Relaxed structures: amorphous Si62B38 oxynitride with 37% N

A learned potential made each cell by melting and quenching, and DFT then relaxed it at 0 K.

A cell of the glass, with its volume free (B15N23O38Si25), relaxed in r2SCAN+rVV10:
101
Lattice="10.8842 0 0 0 10.8842 0 0 0 10.8842" pbc="T T T"
Si 6.055 0.184 0.002
B 9.815 5.053 0.021
Si 3.4 6.396 0.037
O 5.377 4.045 0.051
O 6.457 9.473 0.109
B 8.728 0.869 0.162
O 3.314 2.634 0.257
N 9.802 6.46 0.319
Si 6.206 7.894 0.261
B 10.511 0.971 0.517
O 2.1 7.332 0.517
N 0.981 1.287 0.673
O 9.669 3.964 0.818
N 5.091 0.61 1.24
Si 9.924 7.903 1.224
N 9.398 0.88 1.431
Si 3.936 1.691 1.426
Si 5.252 4.348 1.598
N 4.145 5.802 1.846
B 1.63 7.636 1.76
N 6.245 7.289 1.948
B 1.398 1.847 2.004
N 0.463 8.533 2.003
O 6.735 4.389 2.157
Si 10.111 3.596 2.324
N 2.661 1.306 2.482
O 4.582 3.087 2.507
O 8.878 7.94 2.477
B 5.037 6.812 2.582
N 0.67 2.829 2.667
B 2.856 5.751 2.701
O 2.183 6.96 2.814
O 10.512 5.033 3.039
Si 9.011 1.019 3.06
N 8.818 2.823 3.205
Si 7.554 7.249 3.153
O 2.393 4.644 3.255
Si 0.1 9.433 3.445
O 10.38 0.018 3.541
Si 7.532 3.95 3.525
N 7.738 0.133 3.682
B 3.068 0.698 3.694
O 4.71 7.006 3.884
Si 0.857 4.443 3.983
N 7.846 5.701 3.955
B 7.501 9.799 4.024
Si 4.784 2.679 4.166
O 2.371 10.489 4.186
O 4.224 1.164 4.313
N 7.259 8.476 4.38
N 6.401 3.06 4.515
N 0.429 8.77 4.918
O 1.038 5.778 5.003
O 0.161 3.454 5.139
O 3.924 3.64 5.158
Si 4.098 7.291 5.418
Si 1.946 9.562 5.466
Si 1.08 7.239 5.599
N 2.62 8.005 5.558
Si 8.182 5.769 5.652
B 4.47 4.605 5.997
Si 6.712 8.153 6.02
N 8.307 4.115 6.079
O 3.919 5.834 6.07
O 5.118 8.349 6.064
Si 6.756 3.307 6.196
Si 9.884 3.303 6.221
O 9.497 6.554 6.164
O 6.939 6.571 6.298
O 9.308 1.79 6.509
O 5.606 4.343 6.692
O 1.928 10.384 6.822
N 7.502 9.072 7.091
O 0.532 7.299 7.163
O 4.111 0.758 7.322
N 6.676 2 7.311
B 10.094 7.04 7.321
O 10.532 3.836 7.611
B 7.939 10.06 7.729
Si 8.296 1.706 7.807
Si 2.971 10.683 8.072
Si 5.2 1.569 8.207
O 8.415 0.186 8.361
O 9.388 7.295 8.46
N 3.64 9.243 8.646
B 9.74 3.787 8.721
O 4.481 2.926 8.759
O 8.749 2.847 8.871
N 2.173 0.636 9.268
O 5.545 0.517 9.371
B 4.131 8.477 9.527
O 9.891 4.82 9.568
N 3.085 5.112 9.998
Si 8.951 7.408 9.99
Si 3.969 3.727 10.068
O 9.852 0.811 10.191
O 7.347 7.174 10.213
B 1.69 0.99 10.388
N 4.611 7.588 10.513
O 7.453 1.011 10.775
O 9.372 8.788 10.821

A cell of the glass, with its volume free (B15N21O37Si23), relaxed in r2SCAN+rVV10:
96
Lattice="10.2937 0 0 0 10.2937 0 0 0 10.2937" pbc="T T T"
O 7.437 4.376 0.093
N 6.405 9.367 0.061
B 8.412 1.364 0.188
N 3.961 8.099 0.536
Si 6.935 5.819 0.684
O 8.924 8.545 0.695
B 5.062 3.872 0.845
N 9.944 6.086 0.875
B 6.52 0.031 1.136
Si 4.268 1.441 1.083
N 7.584 0.991 1.343
N 5.458 5.192 1.308
N 5.467 2.658 1.415
Si 0.685 4.825 1.495
N 2.746 1.726 1.687
Si 9.098 7.29 1.753
N 5.277 0.243 1.894
B 4.14 7.637 1.869
O 0.289 3.308 2.011
N 7.512 6.674 2.091
Si 6.781 2.117 2.41
O 3.527 6.5 2.378
B 2.424 0.7 2.475
B 4.551 9.59 2.628
O 4.996 8.295 2.748
Si 4.7 5.427 2.83
O 7.622 3.459 2.874
N 3.195 9.861 3.011
O 9.95 7.549 3.122
N 1.068 5.23 3.215
O 1.136 0.516 3.365
O 4.046 4.058 3.405
B 6.893 6.843 3.44
Si 0.689 3.569 3.609
O 6.615 1.378 3.906
N 5.8 6.029 3.997
Si 0.711 6.68 4.059
O 7.427 7.858 4.233
Si 2.065 9.425 4.165
N 1.927 2.65 4.432
Si 8.171 3.843 4.356
O 1.801 7.872 4.371
O 9.668 3.185 4.507
O 8.491 5.427 4.509
B 1.571 1.278 4.553
Si 3.498 3.333 4.752
Si 6.301 1.898 5.409
O 4.646 2.293 5.366
B 5.356 6.126 5.411
N 1.921 0.257 5.474
N 7.086 3.409 5.589
B 8.992 6.091 5.604
O 3.128 4.64 5.656
N 0.103 6.334 5.67
Si 7.672 8.179 5.795
O 4.554 7.138 5.878
O 8.733 9.413 5.943
O 3.947 9.559 5.966
B 3.059 0.241 6.344
O 5.669 5.243 6.413
O 7.009 0.98 6.601
B 6.388 4.124 6.644
N 8.1 6.71 6.578
O 6.382 8.751 6.564
Si 4.826 8.462 6.761
B 2.717 4.986 6.902
B 0.693 6.414 7.017
O 2.042 6.173 7.13
Si 8.334 0.132 7.173
O 3.28 1.05 7.385
O 9.619 1.052 7.609
O 6.277 3.584 7.926
O 2.954 4.145 7.937
O 8.561 4.565 8.146
Si 8.501 6.218 8.188
N 10.213 6.547 8.263
O 4.527 8.621 8.343
O 8.226 9.39 8.464
O 1.433 10.042 8.824
Si 2.669 0.89 8.88
Si 0.297 0.952 8.938
Si 7.527 3.608 8.971
O 1.513 2.08 9.085
O 7.88 2.112 9.433
Si 3.013 4.634 9.487
O 3.664 6.132 9.454
N 7.488 6.836 9.5
Si 0.678 6.31 9.796
Si 7.777 8.544 9.793
Si 4.752 9.274 9.848
N 4.032 0.571 9.857
B 3.104 7.225 10.049
O 1.772 7.499 10.001
O 4.081 3.652 10.182
O 9.676 0.901 10.285
N 1.529 4.842 10.278

A cell of the glass, with its volume free (B15N23O38Si25), relaxed in r2SCAN+rVV10:
101
Lattice="11.1492 0 0 0 11.1492 0 0 0 11.1492" pbc="T T T"
O 1.338 10.509 0.616
O 7.198 10.473 0.723
N 8.839 3.842 0.82
Si 9.346 2.173 0.856
B 6.847 9.023 0.872
Si 3.977 1.397 1.24
B 5.945 3.527 1.224
O 2.76 5.584 1.201
N 8.3 8.278 1.205
Si 1.287 9.018 1.239
N 10.748 1.413 1.351
Si 1.215 0.731 1.516
N 2.441 1.761 1.63
O 10.969 8.537 1.792
O 5.753 8.785 1.774
O 4.525 0.005 1.896
N 4.889 2.792 1.862
B 8.097 4.171 1.97
N 6.695 4.552 1.96
Si 7.717 0.011 2.059
N 8.26 1.59 2.181
Si 9.464 8.784 2.272
O 2.275 8.785 2.51
O 9.285 10.501 2.463
Si 5.272 10.004 2.713
Si 2.544 5.631 2.814
Si 10.414 0.655 2.881
O 0.713 11.112 2.983
O 6.708 10.676 3.239
Si 4.2 3.25 3.35
N 8.646 3.926 3.347
B 6.373 4.951 3.295
O 2.885 4.172 3.389
O 1.045 5.915 3.418
O 3.526 6.782 3.46
Si 8.529 2.289 3.801
Si 3.117 8.332 3.824
O 9.067 8.458 3.802
B 8.603 5.248 3.931
N 7.285 5.864 4.001
N 5.381 4.319 4.085
N 4.412 9.45 4.083
N 10.103 1.667 4.211
O 9.708 5.908 4.266
N 4.168 1.953 4.447
O 1.723 1.929 4.736
Si 0.08 5.545 4.684
B 2.93 1.333 4.926
N 7.339 1.607 4.856
O 0.177 4.005 5.147
B 6.764 6.604 5.086
Si 0.231 2.352 5.246
Si 8.353 8.715 5.228
B 7.165 0.178 5.338
Si 5.66 1.818 5.344
O 2.383 8.286 5.295
O 6.927 7.888 5.416
B 5.595 4.407 5.469
O 8.087 10.298 5.481
O 3.068 0.157 5.633
Si 4.409 10.336 5.6
N 5.78 0.172 5.849
O 0.241 6.657 5.895
O 5.92 5.783 6.005
B 10.672 7.794 6.188
O 9.292 7.855 6.235
N 5.589 3.286 6.326
O 0.129 8.981 6.527
N 0.007 1.848 6.82
Si 2.99 8.21 6.818
O 4.211 9.284 6.816
O 3.68 6.735 6.956
B 0.346 0.81 7.487
Si 5.068 6.168 7.483
B 5.237 3.454 7.703
O 4.898 4.716 8.112
Si 0.542 9.284 8.071
N 2.019 8.438 8.236
O 0.688 10.921 8.196
O 5.866 7.085 8.503
O 5.158 2.45 8.596
N 8.131 4.542 9.249
N 10.583 8.719 9.159
B 8.539 5.699 9.642
B 9.839 7.798 9.602
O 2.633 6.191 9.759
Si 2.556 7.831 9.771
O 4.078 8.4 9.954
Si 5.423 7.494 10.063
Si 4.863 2.727 10.184
N 8.919 6.926 10.155
O 8.733 1.965 10.478
Si 7.926 3.441 10.507
O 3.697 3.856 10.453
N 6.751 8.243 10.718
O 4.363 1.328 10.797
Si 3.5 5.394 10.898
O 4.961 6.143 10.879
N 6.29 3.24 10.986
B 8.021 7.734 11.082
O 1.674 8.133 11.09

A cell of the glass, with its volume free (B15N23O40Si26), relaxed in r2SCAN+rVV10:
104
Lattice="10.868 0 0 0 10.868 0 0 0 10.868" pbc="T T T"
Si 8.742 1.346 0.335
O 1.17 6.118 0.291
N 6.968 1.365 0.359
Si 1.335 7.77 0.428
O 9.507 10.838 0.678
Si 1.964 4.805 0.758
O 5.683 4.684 0.89
Si 9.412 9.255 0.87
O 10.728 8.369 0.962
B 0.257 2.533 1.223
N 9.665 2.464 1.232
O 0.79 3.781 1.213
O 1.059 1.437 1.396
O 8.064 4.188 1.72
Si 6.008 1.232 1.812
O 2.957 5.266 1.946
N 2.192 8.102 1.915
O 5.071 10.769 2
B 9.105 3.432 2.09
O 4.886 2.401 2.175
Si 6.668 4.811 2.195
O 8.508 9.182 2.213
B 3.491 8.226 2.544
N 4.466 7.179 2.56
O 6.933 6.322 2.67
B 3.494 6.123 2.816
Si 1.332 0.915 2.903
O 7.142 1.253 3.008
O 0.739 10.296 3.131
O 2.904 0.924 3.208
B 4.754 3.252 3.256
Si 1.607 8.933 3.305
O 9.626 3.53 3.378
Si 4.13 10.731 3.379
N 5.96 4.014 3.549
Si 5.866 7.211 3.535
O 6.453 8.698 3.59
N 3.335 9.254 3.607
Si 8.011 9.118 3.762
O 0.539 1.902 3.922
N 3.573 3.449 4.078
O 3.177 5.959 4.144
O 10.138 5.735 4.186
B 10.549 2.86 4.276
O 0.752 7.969 4.274
O 5.173 0.464 4.525
O 8.969 8.067 4.492
Si 6.786 0.864 4.569
B 2.985 4.713 4.597
B 9.447 4.614 4.669
Si 10.313 7.188 4.855
O 8.087 4.751 4.993
N 7.84 10.397 4.953
Si 6.712 3.902 5.102
O 5.794 6.72 5.088
N 10.305 3.563 5.455
N 7.038 2.252 5.601
Si 3.056 2.865 5.595
N 2.26 4.399 5.788
O 2.465 1.369 5.926
B 5.745 6.071 6.282
N 5.749 4.617 6.363
N 10.334 7.021 6.528
Si 7.812 10.067 6.676
B 3.561 1.221 6.822
N 4.259 2.479 6.825
B 9.518 7.867 7.046
O 6.243 9.828 7.047
Si 10.418 3.401 7.134
Si 7.702 2.166 7.205
N 8.462 0.642 7.333
Si 2.026 5.168 7.328
O 3.844 0.055 7.358
O 8.805 3.345 7.541
O 5.673 6.733 7.47
Si 4.779 3.888 7.596
N 8.701 8.836 7.585
O 2.25 6.738 7.671
N 0.116 1.852 7.802
O 0.586 4.487 7.812
O 3.362 4.542 8.044
Si 4.951 9.985 8.034
O 4.118 8.66 8.281
Si 9.746 0.826 8.423
O 6.59 2.198 8.422
B 1.236 1.88 8.612
Si 2.941 7.668 8.911
B 9.231 9.258 8.936
O 10.2 10.223 8.936
Si 5.516 6.368 9.047
O 5.5 4.601 9.124
N 2.23 1.877 9.399
O 5.588 10.73 9.354
Si 5.987 1.384 9.747
O 9.098 1.635 9.659
O 4.054 6.635 9.659
N 6.795 6.896 9.926
N 1.886 8.406 9.901
B 7.696 7.781 10.048
B 3.197 2.596 10.091
N 4.662 2.344 10.173
N 8.688 8.731 10.175
Si 4.783 4.007 10.619
N 3.082 3.942 10.683

A cell of the glass, with its volume free (B15N21O37Si23), relaxed in r2SCAN+rVV10:
96
Lattice="10.8043 0 0 0 10.8043 0 0 0 10.8043" pbc="T T T"
O 8.588 4.298 0.412
Si 0.597 9.289 0.413
O 6.697 0.298 0.508
O 3.961 2.732 0.525
Si 8.405 8.499 0.53
B 2.613 2.491 0.809
B 2 7.689 0.899
O 9.858 9.22 0.964
Si 1.355 5.097 1.085
Si 9.047 5.702 1.083
N 2.506 6.436 1.409
O 10.627 5.538 1.547
N 1.949 9.068 1.515
O 2.545 1.133 1.642
O 4.531 9.926 1.589
N 2.021 3.627 1.676
N 7.06 8.695 1.694
Si 6.142 10.181 1.735
B 3.804 6.119 2.036
O 4.979 6.882 2.006
Si 3.03 10.257 2.054
N 7.937 6.155 2.28
Si 6.541 7.232 2.443
B 3.007 3.842 2.723
O 3.848 4.932 2.729
O 6.295 0.184 3.128
O 6.301 2.585 3.217
O 0.59 1.407 3.318
Si 2.202 1.434 3.328
O 2.867 10.754 3.623
B 6.075 1.361 3.776
N 3.083 2.841 3.771
B 6.143 3.69 4.049
Si 7.862 5.902 3.96
O 6.724 7.106 4.105
O 9.848 3.298 4.309
O 7.226 4.471 4.271
Si 10.54 1.847 4.637
O 9.301 5.908 4.713
O 5.027 3.953 4.763
O 9.429 0.742 5.04
B 3.831 3.327 4.952
O 5.61 1.349 5.074
Si 9.973 4.555 5.341
O 0.764 4.728 5.672
N 0.856 1.969 5.879
N 3.264 3.333 6.258
Si 1.55 3.445 6.381
Si 6.216 1.726 6.534
Si 9.06 0.324 6.581
O 6.62 3.292 6.698
O 9.112 4.209 6.674
N 7.415 0.583 6.849
N 9.097 9.467 6.863
B 0.583 1.694 7.379
B 7.942 8.753 7.431
B 3.971 3.75 7.488
B 6.37 10.615 7.481
Si 7.844 3.916 7.61
O 4.241 5.09 7.563
B 9.824 8.431 7.56
N 5.28 0.8 7.671
N 9.952 1.281 7.683
N 6.559 9.19 7.676
N 1.014 3.198 7.944
N 8.651 7.589 7.874
O 1.552 0.778 7.971
O 0.293 8.297 8.018
B 5.623 8.312 8.228
O 2.25 6.515 8.49
B 4.349 1.348 8.583
N 4.234 2.857 8.622
Si 3.824 6.139 8.734
N 4.788 7.495 8.733
N 7.632 5.202 8.767
N 7.922 2.776 8.891
O 10.38 5.999 8.899
Si 0.827 7.066 9.007
Si 9.26 1.803 9.138
Si 8.783 6.422 9.05
O 3.63 0.517 9.47
Si 2.016 0.703 9.477
Si 0.852 3.381 9.553
O 10.298 2.685 10.021
Si 7.542 3.997 10.028
Si 4.563 3.651 10.149
O 3.988 5.18 10.07
O 7.854 9.409 10.107
O 8.764 0.715 10.209
O 1.872 2.204 10.323
O 1.238 4.743 10.301
O 0.999 10.574 10.321
B 7.738 10.726 10.503
O 6.09 3.787 10.647
N 1.069 7.767 10.565
N 8.706 6.939 10.72

A cell of the glass, with its volume free (B15N23O38Si25), relaxed in r2SCAN+rVV10:
101
Lattice="10.9731 0 0 0 10.9731 0 0 0 10.9731" pbc="T T T"
B 0.104 6.611 0.134
N 1.098 5.55 0.217
N -0.001 0.848 0.253
O 1.74 2.904 0.333
O 8.579 2.296 0.579
O 5.212 5.865 0.577
Si 3.768 9.095 0.599
Si 2.021 6.831 0.922
N 0.512 7.637 1.079
O 5.059 0.681 1.19
N 9.439 9.546 1.201
Si 0.905 1.863 1.306
N 5.052 8.357 1.442
O 2.876 9.907 1.676
Si 4.675 6.725 1.832
B 6.394 8.743 1.769
N 6.92 10.081 1.775
B 8.355 10.361 1.887
B 6.012 0.257 2.088
Si 9.146 2.188 2.117
N 10.69 2.829 2.134
O 3.074 6.468 2.098
Si 10.626 8.654 2.149
O 7.264 7.731 2.21
N 8.652 0.588 2.615
N 1.827 1.286 2.598
O 0.623 9.773 2.845
B 6.933 6.592 2.896
Si 2.046 10.599 2.902
B 0.193 3.793 3.092
B 7.58 1.397 3.233
N 5.57 6.256 3.183
N 6.193 1.061 3.271
O 8.109 2.703 3.296
O 10.343 4.85 3.408
O 7.915 5.78 3.362
N 10.195 7.582 3.437
B 2.344 2.393 3.526
N 1.482 3.69 3.686
O 5.668 3.669 3.826
Si 9.412 6.076 3.823
N 3.507 2.165 4.191
Si 5.111 2.167 4.155
Si 5.098 5.068 4.325
N 5.08 8.937 4.526
N 2.586 10.27 4.515
O 3.53 5.196 4.578
Si 1.979 4.885 4.879
Si 10.932 7.436 5.003
B 5.973 8.196 5.071
N 1.413 6.571 5.356
N 9.6 6.42 5.508
Si 3.952 9.702 5.465
O 0.181 8.935 5.624
O 5.761 1.842 5.664
O 6.865 7.494 5.692
O 5.731 5.403 5.799
Si 1.576 9.747 5.77
N 9.451 0.67 6.325
O 1.736 4.103 6.297
B 6.61 6.241 6.331
B 5.743 0.75 6.409
O 4.79 10.757 6.444
B 10.705 0.408 6.491
N 2.814 8.815 6.526
O 0.975 0.132 6.597
B 8.231 0.617 6.773
Si 2.148 7.242 6.86
Si 9.118 6.211 7.1
N 7.01 0.665 7.312
N 7.445 5.95 7.438
O 3.078 6.038 7.453
Si 2.564 4.48 7.619
O 3.771 3.42 7.748
O 9.792 4.845 7.756
O 9.491 7.636 7.832
O 1.059 7.539 8.079
O 6.064 2.854 8.622
Si 7.067 1.61 8.789
B 7.05 5.522 8.758
O 8.523 2.433 8.873
O 1.709 4.283 8.948
Si 10.673 7.873 8.906
Si 9.212 4.019 9.025
Si 4.523 3.004 9.097
O 5.808 5.782 9.241
O 7.958 4.884 9.591
O 10.766 9.312 9.661
O 9.119 0.321 9.846
O 4.06 1.608 9.782
O 6.468 0.659 9.947
N 10.433 3.38 9.993
O 10.244 6.764 10.044
O 4.396 4.15 10.231
B 5.156 5.28 10.347
O 4.27 10.025 10.337
Si 9.689 1.819 10.421
Si 1.025 4.032 10.381
Si 4.961 0.499 10.554
Si 10.13 10.349 10.778
O 2.922 7.835 10.94
